Relaxed structures: amorphous Y0.8Al0.2O0.91N0.39 on 4H-SiC

The learned potential PET-MAD made the insulator by melting and quenching. DFT then relaxed each cell, the stacks only partly.

A periodic stack with two interfaces, and hydrogen caps where the channel is cut (Al9C120H24N21O48Si120Y36), relaxed in r2SCAN:
378
Lattice="9.2284 5.328 0 -9.2284 5.328 0 0 0 47.399" pbc="T T T"
Si -0.149 0.104 0.125
Si -1.527 2.48 0.147
Si 6.36 5.47 0.127
Si -1.63 8.1 0.086
C 4.709 4.481 0.502
C -0.047 7.095 0.51
C 3.079 7.135 0.519
C 1.486 9.789 0.465
C -1.498 4.366 0.562
C 1.614 4.443 0.598
C -4.605 4.463 0.577
C -6.145 7.1 0.583
C -3.089 7.106 0.647
C -3.139 1.839 0.747
C 0.082 1.819 0.741
C -1.52 9.764 0.82
Si -4.614 4.446 2.477
Si -1.53 4.417 2.494
Si 1.556 4.439 2.487
Si 4.637 4.453 2.471
Si -6.151 7.1 2.48
Si -3.085 7.1 2.513
Si -0.008 7.099 2.472
Si 3.075 7.109 2.452
Si 1.526 9.773 2.46
Si -3.098 1.79 2.581
Si 0.024 1.788 2.577
Si -1.536 9.761 2.623
C -1.538 0.888 3.142
C 1.538 0.888 3.142
C -6.152 3.552 3.142
C -3.076 3.552 3.142
C 0 3.552 3.142
C 3.076 3.552 3.142
C 6.152 3.552 3.142
C -4.614 6.216 3.142
C -1.538 6.216 3.142
C 1.538 6.216 3.142
C 4.614 6.216 3.142
C 0 8.88 3.142
Si -1.538 0.888 5.036
Si 1.538 0.888 5.036
Si -6.152 3.552 5.036
Si -3.076 3.552 5.036
Si 0 3.552 5.036
Si 3.076 3.552 5.036
Si 6.152 3.552 5.036
Si -4.614 6.216 5.036
Si -1.538 6.216 5.036
Si 1.538 6.216 5.036
Si 4.614 6.216 5.036
Si 0 8.88 5.036
C -3.076 1.776 5.666
C 0 1.776 5.666
C 3.076 1.776 5.666
C -7.69 4.44 5.666
C -4.614 4.44 5.666
C -1.538 4.44 5.666
C 1.538 4.44 5.666
C 4.614 4.44 5.666
C 7.69 4.44 5.666
C -3.076 7.104 5.666
C 0 7.104 5.666
C 3.076 7.104 5.666
Si -3.076 1.776 7.554
Si 0 1.776 7.554
Si 3.076 1.776 7.554
Si -7.69 4.44 7.554
Si -4.614 4.44 7.554
Si -1.538 4.44 7.554
Si 1.538 4.44 7.554
Si 4.614 4.44 7.554
Si 7.69 4.44 7.554
Si -3.076 7.104 7.554
Si 0 7.104 7.554
Si 3.076 7.104 7.554
C 0 0 8.178
C -4.614 2.664 8.178
C -1.538 2.664 8.178
C 1.538 2.664 8.178
C 4.614 2.664 8.178
C -6.152 5.328 8.178
C -3.076 5.328 8.178
C 0 5.328 8.178
C 3.076 5.328 8.178
C 6.152 5.328 8.178
C -1.538 7.992 8.178
C 1.538 7.992 8.178
Si 0 0 10.071
Si -4.614 2.664 10.071
Si -1.538 2.664 10.071
Si 1.538 2.664 10.071
Si 4.614 2.664 10.071
Si -6.152 5.328 10.071
Si -3.076 5.328 10.071
Si 0 5.328 10.071
Si 3.076 5.328 10.071
Si 6.152 5.328 10.071
Si -1.538 7.992 10.071
Si 1.538 7.992 10.071
C -3.076 1.776 10.702
C 0 1.776 10.702
C 3.076 1.776 10.702
C -7.69 4.44 10.702
C -4.614 4.44 10.702
C -1.538 4.44 10.702
C 1.538 4.44 10.702
C 4.614 4.44 10.702
C 7.69 4.44 10.702
C -3.076 7.104 10.702
C 0 7.104 10.702
C 3.076 7.104 10.702
H -3.076 1.776 11.772
H 0 1.776 11.772
H 3.076 1.776 11.772
H -7.69 4.44 11.772
H -4.614 4.44 11.772
H -1.538 4.44 11.772
H 1.538 4.44 11.772
H 4.614 4.44 11.772
H 7.69 4.44 11.772
H -3.076 7.104 11.772
H 0 7.104 11.772
H 3.076 7.104 11.772
H -3.076 1.776 15.632
H 0 1.776 15.632
H 3.076 1.776 15.632
H -7.69 4.44 15.632
H -4.614 4.44 15.632
H -1.538 4.44 15.632
H 1.538 4.44 15.632
H 4.614 4.44 15.632
H 7.69 4.44 15.632
H -3.076 7.104 15.632
H 0 7.104 15.632
H 3.076 7.104 15.632
C -3.076 1.776 16.702
C 0 1.776 16.702
C 3.076 1.776 16.702
C -7.69 4.44 16.702
C -4.614 4.44 16.702
C -1.538 4.44 16.702
C 1.538 4.44 16.702
C 4.614 4.44 16.702
C 7.69 4.44 16.702
C -3.076 7.104 16.702
C 0 7.104 16.702
C 3.076 7.104 16.702
Si 0 0 17.333
Si -4.614 2.664 17.333
Si -1.538 2.664 17.333
Si 1.538 2.664 17.333
Si 4.614 2.664 17.333
Si -6.152 5.328 17.333
Si -3.076 5.328 17.333
Si 0 5.328 17.333
Si 3.076 5.328 17.333
Si 6.152 5.328 17.333
Si -1.538 7.992 17.333
Si 1.538 7.992 17.333
C 0 0 19.227
C -4.614 2.664 19.227
C -1.538 2.664 19.227
C 1.538 2.664 19.227
C 4.614 2.664 19.227
C -6.152 5.328 19.227
C -3.076 5.328 19.227
C 0 5.328 19.227
C 3.076 5.328 19.227
C 6.152 5.328 19.227
C -1.538 7.992 19.227
C 1.538 7.992 19.227
Si -3.076 1.776 19.85
Si 0 1.776 19.85
Si 3.076 1.776 19.85
Si -7.69 4.44 19.85
Si -4.614 4.44 19.85
Si -1.538 4.44 19.85
Si 1.538 4.44 19.85
Si 4.614 4.44 19.85
Si 7.69 4.44 19.85
Si -3.076 7.104 19.85
Si 0 7.104 19.85
Si 3.076 7.104 19.85
C -3.076 1.776 21.738
C 0 1.776 21.738
C 3.076 1.776 21.738
C -7.69 4.44 21.738
C -4.614 4.44 21.738
C -1.538 4.44 21.738
C 1.538 4.44 21.738
C 4.614 4.44 21.738
C 7.69 4.44 21.738
C -3.076 7.104 21.738
C 0 7.104 21.738
C 3.076 7.104 21.738
Si -1.538 0.888 22.369
Si 1.538 0.888 22.369
Si -6.152 3.552 22.369
Si -3.076 3.552 22.369
Si 0 3.552 22.369
Si 3.076 3.552 22.369
Si 6.152 3.552 22.369
Si -4.614 6.216 22.369
Si -1.538 6.216 22.369
Si 1.538 6.216 22.369
Si 4.614 6.216 22.369
Si 0 8.88 22.369
C -1.538 0.888 24.262
C 1.538 0.888 24.262
C -6.152 3.552 24.262
C -3.076 3.552 24.262
C 0 3.552 24.262
C 3.076 3.552 24.262
C 6.152 3.552 24.262
C -4.614 6.216 24.262
C -1.538 6.216 24.262
C 1.538 6.216 24.262
C 4.614 6.216 24.262
C 0 8.88 24.262
Si -3.077 1.778 24.869
Si 0 1.772 24.916
Si 3.073 1.774 24.918
Si -4.611 4.447 24.909
Si -1.535 4.436 24.902
Si 1.541 4.434 24.913
Si 4.606 4.428 24.893
Si 7.694 4.445 24.873
Si -3.084 7.093 24.885
Si 0.004 7.096 24.876
Si 3.066 7.099 24.878
Si 1.527 9.772 24.913
C 7.681 4.442 26.748
C -0.018 1.765 26.818
C -4.616 4.444 26.829
C -1.529 4.421 26.794
C 1.544 4.427 26.819
C 4.589 4.411 26.796
C -6.173 7.09 26.813
C -3.087 7.077 26.753
C -0.001 7.085 26.752
C 3.043 7.092 26.772
C 6.132 7.099 26.751
C 1.504 9.766 26.835
Si 6.127 5.307 27.31
Si -1.546 7.98 27.262
Si 4.591 7.977 27.327
Si -1.559 2.656 27.391
Si 3.07 5.311 27.41
Si 1.494 7.985 27.387
Si 1.523 2.653 27.49
Si -6.183 5.327 27.452
Si -3.03 5.317 27.478
Si 0.008 5.314 27.456
Si 9.185 5.326 27.511
Si -4.623 7.941 27.477
O -1.544 7.947 28.898
O 6.154 5.389 28.963
O 4.429 7.92 28.988
O -1.681 2.554 29.071
O 1.497 2.603 29.108
O -6.241 5.279 29.107
O 0.039 5.314 29.06
O 3.19 5.481 29.104
O 1.517 7.916 29.09
N -2.907 5.358 29.214
N -4.487 7.891 29.177
N 9.029 5.329 29.276
Al -2.917 7.132 29.705
Al 2.981 7.135 29.718
Al 7.465 6.252 29.779
Y -4.592 4.38 30.269
Y 4.764 4.313 30.382
Y -0.281 8.703 30.496
Y 1.55 1.037 30.551
Y -1.022 4.263 30.567
O -2.437 7.899 31.265
O 6.769 6.056 31.43
O 3.295 7.651 31.354
O -0.09 2.302 31.676
O -5.867 5.177 31.978
O -0.104 5.777 32.035
N -2.875 4.638 32.183
N 0.338 10.142 32.273
N 3.696 4.487 32.375
Al -0.97 0.897 32.46
Y 4.56 6.554 32.922
Y -1.948 6.555 33.011
Al -4.466 4.924 33.051
Y 1.57 4.814 33.16
Y 2.158 8.937 33.156
O 2.346 6.733 33.871
Y 4.372 3.258 34.134
N -4.699 3.399 34.126
O -4.314 6.334 34.107
N -1.419 1.397 34.226
Y -2.355 3.529 34.459
Y 0.852 1.198 34.731
N 2.125 3.08 34.797
O -2.511 8.455 34.763
O 4.755 5.409 34.905
O -1.251 5.488 34.884
O -7.207 4.731 35.112
Y 6.83 5.23 35.653
Y -5.083 5.134 35.905
Y 3.167 6.821 35.885
Y -1.171 7.345 36.17
O -3.066 4.212 36.574
O 1.007 7.332 36.585
O 0.711 1.065 37.004
Y 2.041 3.031 37.042
O 3.431 8.657 37.066
O -1.003 9.367 37.245
O -0.028 3.753 37.426
Al -1.573 4.57 37.437
O -5.493 6.86 37.384
O 2.787 5.19 37.525
N 6.158 6.475 37.498
Y 1.304 9.422 37.452
N -1.39 6.276 38.172
Y -1.046 1.569 38.385
Y -4.129 3.085 38.463
Y 0.954 6.147 38.515
Y 4.732 5.214 38.639
O -2.1 3.747 39.076
O 1.094 8.172 39.348
Y -1.549 8.767 39.496
O 5.445 3.441 39.623
O -5.406 4.598 39.609
Y -5.037 6.792 39.556
Al -1.755 5.369 39.805
N 4.426 6.771 40.142
O 2.546 2.84 40.276
N 8.116 5.718 40.328
O -0.074 5.098 40.38
O -3.118 6.086 40.626
Y 3.157 8.416 41.034
Y 0.726 2.786 41.577
N -1.204 8.001 41.556
Y 3.719 4.189 41.779
Y 6.289 6.639 41.909
Y 0.25 6.302 42.13
Al -2.773 7.145 42.063
Y -0.095 9.905 42.164
O 1.677 7.863 42.565
O -4.668 3.131 42.733
N -4.274 7.964 42.846
N 1.156 1.076 42.914
O -1.621 2.789 43.027
N 1.647 4.39 42.951
O 4.71 5.644 43.066
O -1.872 5.853 43.061
O 7.494 5.283 43.394
Y -3.174 4.09 43.998
Y -6.163 6.91 44.309
Y 3.218 7.254 44.322
Y -0.435 1.579 44.428
Y 5.597 4.207 44.517
Al 1.679 4.37 44.86
Y -1.22 6.65 44.965
N 3.179 5.265 45.513
N 1.411 2.64 45.589
O 1.464 7.866 45.601
O 4.554 2.639 45.721
O -4.38 2.688 45.675
O 0.233 5.184 45.699
O -6.084 5.29 45.651
N -2.776 5.407 45.68
O -1.853 8.483 45.868
N -1.548 0.895 46.355
Si 3.146 5.346 47.232
Si 1.505 7.984 47.228
Si -4.588 2.711 47.332
Si 1.562 2.664 47.324
Si -6.137 5.327 47.281
Si -3.032 5.332 47.337
Si 0.068 5.254 47.384
Si -4.608 7.98 47.353

A periodic stack with two interfaces, and hydrogen caps where the channel is cut (Al9C120H24N21O48Si120Y36), relaxed in r2SCAN:
378
Lattice="9.2284 5.328 0 -9.2284 5.328 0 0 0 46.7754" pbc="T T T"
Si -1.616 2.658 0.013
Si 3.032 5.328 0.037
Si 6.166 5.31 0.037
Si -1.537 7.99 0.086
Si 1.504 7.974 0.077
C -4.623 4.434 0.541
C -0.015 1.816 0.599
C -1.575 4.436 0.617
C 1.503 4.428 0.602
C 4.594 4.439 0.596
C -6.151 7.085 0.608
C -3.087 7.112 0.638
C 6.108 7.087 0.622
C -1.519 9.773 0.642
C 1.529 9.77 0.603
C -0.022 7.074 0.658
C 3.045 7.097 0.658
Si -0.002 1.785 2.504
Si -7.689 4.441 2.507
Si -4.614 4.437 2.478
Si -1.542 4.44 2.511
Si 1.527 4.438 2.506
Si 4.609 4.439 2.507
Si -6.151 7.097 2.502
Si -3.081 7.102 2.523
Si -0.003 7.091 2.533
Si 3.076 7.103 2.524
Si 6.141 7.102 2.508
Si -1.531 9.769 2.527
C -1.538 0.888 3.142
C 1.538 0.888 3.142
C -6.152 3.552 3.142
C -3.076 3.552 3.142
C 0 3.552 3.142
C 3.076 3.552 3.142
C 6.152 3.552 3.142
C -4.614 6.216 3.142
C -1.538 6.216 3.142
C 1.538 6.216 3.142
C 4.614 6.216 3.142
C 0 8.88 3.142
Si -1.538 0.888 5.036
Si 1.538 0.888 5.036
Si -6.152 3.552 5.036
Si -3.076 3.552 5.036
Si 0 3.552 5.036
Si 3.076 3.552 5.036
Si 6.152 3.552 5.036
Si -4.614 6.216 5.036
Si -1.538 6.216 5.036
Si 1.538 6.216 5.036
Si 4.614 6.216 5.036
Si 0 8.88 5.036
C -3.076 1.776 5.666
C 0 1.776 5.666
C 3.076 1.776 5.666
C -7.69 4.44 5.666
C -4.614 4.44 5.666
C -1.538 4.44 5.666
C 1.538 4.44 5.666
C 4.614 4.44 5.666
C 7.69 4.44 5.666
C -3.076 7.104 5.666
C 0 7.104 5.666
C 3.076 7.104 5.666
Si -3.076 1.776 7.554
Si 0 1.776 7.554
Si 3.076 1.776 7.554
Si -7.69 4.44 7.554
Si -4.614 4.44 7.554
Si -1.538 4.44 7.554
Si 1.538 4.44 7.554
Si 4.614 4.44 7.554
Si 7.69 4.44 7.554
Si -3.076 7.104 7.554
Si 0 7.104 7.554
Si 3.076 7.104 7.554
C 0 0 8.178
C -4.614 2.664 8.178
C -1.538 2.664 8.178
C 1.538 2.664 8.178
C 4.614 2.664 8.178
C -6.152 5.328 8.178
C -3.076 5.328 8.178
C 0 5.328 8.178
C 3.076 5.328 8.178
C 6.152 5.328 8.178
C -1.538 7.992 8.178
C 1.538 7.992 8.178
Si 0 0 10.071
Si -4.614 2.664 10.071
Si -1.538 2.664 10.071
Si 1.538 2.664 10.071
Si 4.614 2.664 10.071
Si -6.152 5.328 10.071
Si -3.076 5.328 10.071
Si 0 5.328 10.071
Si 3.076 5.328 10.071
Si 6.152 5.328 10.071
Si -1.538 7.992 10.071
Si 1.538 7.992 10.071
C -3.076 1.776 10.702
C 0 1.776 10.702
C 3.076 1.776 10.702
C -7.69 4.44 10.702
C -4.614 4.44 10.702
C -1.538 4.44 10.702
C 1.538 4.44 10.702
C 4.614 4.44 10.702
C 7.69 4.44 10.702
C -3.076 7.104 10.702
C 0 7.104 10.702
C 3.076 7.104 10.702
H -3.076 1.776 11.772
H 0 1.776 11.772
H 3.076 1.776 11.772
H -7.69 4.44 11.772
H -4.614 4.44 11.772
H -1.538 4.44 11.772
H 1.538 4.44 11.772
H 4.614 4.44 11.772
H 7.69 4.44 11.772
H -3.076 7.104 11.772
H 0 7.104 11.772
H 3.076 7.104 11.772
H -3.076 1.776 15.632
H 0 1.776 15.632
H 3.076 1.776 15.632
H -7.69 4.44 15.632
H -4.614 4.44 15.632
H -1.538 4.44 15.632
H 1.538 4.44 15.632
H 4.614 4.44 15.632
H 7.69 4.44 15.632
H -3.076 7.104 15.632
H 0 7.104 15.632
H 3.076 7.104 15.632
C -3.076 1.776 16.702
C 0 1.776 16.702
C 3.076 1.776 16.702
C -7.69 4.44 16.702
C -4.614 4.44 16.702
C -1.538 4.44 16.702
C 1.538 4.44 16.702
C 4.614 4.44 16.702
C 7.69 4.44 16.702
C -3.076 7.104 16.702
C 0 7.104 16.702
C 3.076 7.104 16.702
Si 0 0 17.333
Si -4.614 2.664 17.333
Si -1.538 2.664 17.333
Si 1.538 2.664 17.333
Si 4.614 2.664 17.333
Si -6.152 5.328 17.333
Si -3.076 5.328 17.333
Si 0 5.328 17.333
Si 3.076 5.328 17.333
Si 6.152 5.328 17.333
Si -1.538 7.992 17.333
Si 1.538 7.992 17.333
C 0 0 19.227
C -4.614 2.664 19.227
C -1.538 2.664 19.227
C 1.538 2.664 19.227
C 4.614 2.664 19.227
C -6.152 5.328 19.227
C -3.076 5.328 19.227
C 0 5.328 19.227
C 3.076 5.328 19.227
C 6.152 5.328 19.227
C -1.538 7.992 19.227
C 1.538 7.992 19.227
Si -3.076 1.776 19.85
Si 0 1.776 19.85
Si 3.076 1.776 19.85
Si -7.69 4.44 19.85
Si -4.614 4.44 19.85
Si -1.538 4.44 19.85
Si 1.538 4.44 19.85
Si 4.614 4.44 19.85
Si 7.69 4.44 19.85
Si -3.076 7.104 19.85
Si 0 7.104 19.85
Si 3.076 7.104 19.85
C -3.076 1.776 21.738
C 0 1.776 21.738
C 3.076 1.776 21.738
C -7.69 4.44 21.738
C -4.614 4.44 21.738
C -1.538 4.44 21.738
C 1.538 4.44 21.738
C 4.614 4.44 21.738
C 7.69 4.44 21.738
C -3.076 7.104 21.738
C 0 7.104 21.738
C 3.076 7.104 21.738
Si -1.538 0.888 22.369
Si 1.538 0.888 22.369
Si -6.152 3.552 22.369
Si -3.076 3.552 22.369
Si 0 3.552 22.369
Si 3.076 3.552 22.369
Si 6.152 3.552 22.369
Si -4.614 6.216 22.369
Si -1.538 6.216 22.369
Si 1.538 6.216 22.369
Si 4.614 6.216 22.369
Si 0 8.88 22.369
C -1.538 0.888 24.262
C 1.538 0.888 24.262
C -6.152 3.552 24.262
C -3.076 3.552 24.262
C 0 3.552 24.262
C 3.076 3.552 24.262
C 6.152 3.552 24.262
C -4.614 6.216 24.262
C -1.538 6.216 24.262
C 1.538 6.216 24.262
C 4.614 6.216 24.262
C 0 8.88 24.262
Si -0.002 1.775 24.915
Si -4.609 4.439 24.902
Si -1.521 4.439 24.896
Si 1.548 4.438 24.897
Si 4.609 4.44 24.908
Si -7.692 4.462 24.889
Si -6.152 7.098 24.901
Si -3.077 7.106 24.878
Si 0 7.096 24.875
Si 3.078 7.099 24.872
Si 6.159 7.093 24.9
Si -1.534 9.768 24.915
C 0.023 7.092 26.749
C 3.075 7.114 26.748
C -0.01 1.786 26.807
C -4.577 4.426 26.833
C -1.482 4.449 26.799
C 1.582 4.434 26.788
C 4.611 4.436 26.807
C -7.689 4.501 26.762
C -6.138 7.089 26.768
C -3.067 7.11 26.758
C 6.169 7.076 26.789
C -1.522 9.756 26.847
Si -3.017 5.343 27.337
Si 4.626 7.946 27.343
Si 1.536 8.07 27.293
Si 1.561 2.642 27.432
Si 0.091 5.315 27.437
Si 3.092 5.348 27.429
Si -4.629 7.97 27.421
Si -1.507 7.961 27.361
Si 0.007 0.028 27.473
Si -1.542 2.678 27.461
Si -6.14 5.34 27.484
Si 6.147 5.29 27.481
O 1.483 8.163 28.898
O -2.846 5.385 29.02
O -1.514 7.744 29.039
O 4.599 7.798 29.026
O -4.567 7.941 29.045
O -0.041 0.132 29.146
N 1.595 2.65 29.108
O -1.687 2.728 29.087
N 6.05 5.243 29.216
N -6.094 5.293 29.184
N 0.269 5.423 29.236
N 3.026 5.524 29.252
Al 1.596 6.691 29.702
Al -1.368 6.075 29.755
Al 4.661 6.23 29.916
Al 1.951 4.128 29.978
Y -4.479 4.358 30.085
Y 1.644 0.953 30.387
Y -1.637 1.091 30.434
Y -3.101 8.566 30.352
O 1.652 7.273 31.35
N -1.541 6.289 31.54
N 5.228 6.59 31.721
N 2.059 4.037 31.808
O -0.272 1.935 31.946
O -1.552 9.739 31.945
Y -0.255 4.271 32.296
O -4.653 4.46 32.3
Y -0.145 7.921 32.259
O -3.991 8.126 32.427
O -7.05 6.008 32.697
Y 2.763 6.102 32.825
Al -3.886 2.844 32.868
O -2.328 3.728 33.145
Y 3.176 2.605 33.214
Y -3.033 5.94 33.177
Y 5.908 4.8 33.307
Y 0.073 0.714 33.659
N 0.643 5.888 33.815
O 0.863 9.149 34.037
Y -6.113 4.533 34.143
N 4.046 7.792 34.141
O 3.625 4.571 34.306
O 7.371 5.446 34.771
O -4.733 6.393 34.787
O -2.066 7.117 34.85
O 1.147 2.185 34.983
Y 0.124 7.493 35.338
Y 1.625 4.433 35.44
Al -3.473 7.051 35.958
Y 3.972 7.237 36.233
N 1.77 6.617 36.729
O -5.917 3.924 36.811
Y 7.083 5.082 36.856
O -0.335 3.935 36.961
N -3.427 8.596 37.061
O -3.218 5.776 37.24
O 5.967 6.996 37.213
O -0.461 8.903 37.16
Y 0.874 1.993 37.33
N 2.35 3.492 37.441
Y -2.258 3.594 37.987
Y 1.493 8.659 38.157
Y 0.876 5.229 38.303
Y -5.12 5.31 38.328
Y 4.191 3.556 38.556
O -7.448 5.683 38.642
Y -1.809 7.499 38.555
O 0.354 7.15 39.24
N -0.893 1.889 39.409
O -1.303 5.102 39.537
N -4.022 3.873 39.614
O -3.821 7.253 39.792
O 4.936 5.097 39.944
O 1.746 4.427 40.122
O -1.333 9.092 40.135
O 2.269 8.906 40.355
Y -8.719 5.547 40.617
Y 6.177 6.81 40.602
Y -0.137 3.473 40.742
Al -5.266 3.608 41.004
Y -2.962 5.461 41.097
Y 3.075 5.527 41.333
Y 6.02 3.51 41.406
Y 0.16 7.629 41.395
N 4.519 7.421 41.992
O 0.802 1.958 42.098
O -1.699 3.776 42.307
N -4.975 4.986 42.345
O 6.684 5.412 42.364
O 4.04 3.923 42.516
N -1.901 7.137 42.516
O 0.529 9.527 42.493
N 1.693 6.622 42.704
Y 2.522 8.898 43.569
Y -5.856 7.115 43.686
Y -3.491 3.729 43.761
Y -0.079 3.018 43.927
Y 4.714 5.855 43.866
Y -1.23 9.741 43.905
Al -1.611 6.435 44.244
Al 1.435 6.188 44.414
N -0.123 5.346 44.932
O -6.221 5.313 45.04
N 4.425 7.849 44.969
O 0.026 0.191 45.145
O 1.689 2.644 45.088
O -1.764 2.71 45.132
O -2.933 5.476 45.076
O -4.603 7.937 45.12
O 6.28 5.229 45.175
O 2.88 5.382 45.151
O 1.443 7.836 45.202
O -1.495 7.941 45.202
Si -6.17 5.317 46.701
Si -0.056 5.304 46.721
Si -4.617 7.984 46.743
Si 4.552 7.952 46.673
Si 0.009 0.047 46.77
Si 1.57 2.656 46.754
Si -3.082 5.355 46.763
